Relaxed crystal structures

Sc2Mn3Fe (P63/mmc), relaxed in PBEsol:
{"group": "P6_3/mmc", "cell": {"a": 4.753, "c": 8.135}, "sites": [["Sc", "4f", "1/3", "2/3", 0.0635], ["Fe", "2a", 0, 0, 0], ["Mn", "6h", 0.8297, 0.6594, 0.25]]}

ScZrFe3Ge (P63mc), relaxed in r2SCAN:
{"group": "P6_3mc", "cell": {"a": 5.023, "c": 8.231}, "sites": [["Sc", "2b", "1/3", "2/3", 0.06], ["Zr", "2b", "1/3", "2/3", 0.4336], ["Ge", "2a", 0, 0, -0.0025], ["Fe", "6c", 0.828, 0.172, 0.2474]]}

ScTiFe3Si (P63mc), relaxed in r2SCAN:
{"group": "P6_3mc", "cell": {"a": 4.883, "c": 7.915}, "sites": [["Sc", "2b", "1/3", "2/3", 0.062], ["Ti", "2b", "1/3", "2/3", 0.4361], ["Si", "2a", 0, 0, -0.0013], ["Fe", "6c", 0.8298, 0.1702, 0.2488]]}

Sc2VFe3 (P63/mmc), relaxed in r2SCAN:
{"group": "P6_3/mmc", "cell": {"a": 5.098, "c": 8.137}, "sites": [["Sc", "4f", "1/3", "2/3", 0.0647], ["V", "2a", 0, 0, 0], ["Fe", "6h", 0.8282, 0.6564, 0.25]]}

YScVFe3 (P63mc), relaxed in r2SCAN:
{"group": "P6_3mc", "cell": {"a": 5.23, "c": 8.337}, "sites": [["Sc", "2b", "1/3", "2/3", 0.064], ["Y", "2b", "1/3", "2/3", 0.4366], ["V", "2a", 0, 0, 0.0034], ["Fe", "6c", 0.8293, 0.1707, 0.2523]]}

LuScVFe3 (P63mc), relaxed in r2SCAN:
{"group": "P6_3mc", "cell": {"a": 5.164, "c": 8.245}, "sites": [["Sc", "2b", "1/3", "2/3", 0.064], ["Lu", "2b", "1/3", "2/3", 0.4356], ["V", "2a", 0, 0, 0.0011], ["Fe", "6c", 0.8286, 0.1714, 0.2509]]}

LuScVFe3 (R3m), relaxed in r2SCAN:
{"group": "R3m", "cell": {"a": 5.173, "c": 12.334}, "sites": [["Sc", "3a", 0, 0, 0.376], ["Lu", "3a", 0, 0, 0.623], ["V", "3a", 0, 0, 0.0004], ["Fe", "9b", 0.5003, 0.4997, 0.5001]]}

LuScVFe3 (P63mc), relaxed in r2SCAN:
{"group": "P6_3mc", "cell": {"a": 5.168, "c": 16.476}, "sites": [["Sc", "2a", 0, 0, 0.094], ["Sc", "2b", "1/3", "2/3", 0.8431], ["Lu", "2a", 0, 0, 0.4075], ["Lu", "2b", "1/3", "2/3", 0.6581], ["V", "2b", "1/3", "2/3", 0.1257], ["V", "2b", "1/3", "2/3", 0.3746], ["Fe", "6c", 0.4998, 0.5002, 0.0003], ["Fe", "6c", 0.1618, 0.8382, 0.2502]]}

LuScVFe3 (P213), relaxed in r2SCAN:
{"group": "P2_13", "cell": {"a": 7.283}, "sites": [["Sc", "4a", -0.0048, -0.0048, -0.0048], ["Lu", "4a", 0.2548, 0.2548, 0.2548], ["V", "4a", 0.6252, 0.6252, 0.6252], ["Fe", "12b", 0.6251, 0.1262, 0.1242]]}

LuScVFe3 (Cmc21), relaxed in r2SCAN:
{"group": "Cmc2_1", "cell": {"a": 5.181, "b": 8.776, "c": 8.453}, "sites": [["Sc", "4a", 0, 0.336, 0.063], ["Lu", "4a", 0, 0.3379, 0.4409], ["V", "4a", 0, 0.8374, 0.2514], ["Fe", "8b", 0.2476, 0.0902, 0.2516], ["Fe", "4a", 0, 0.0003, 0.002]]}
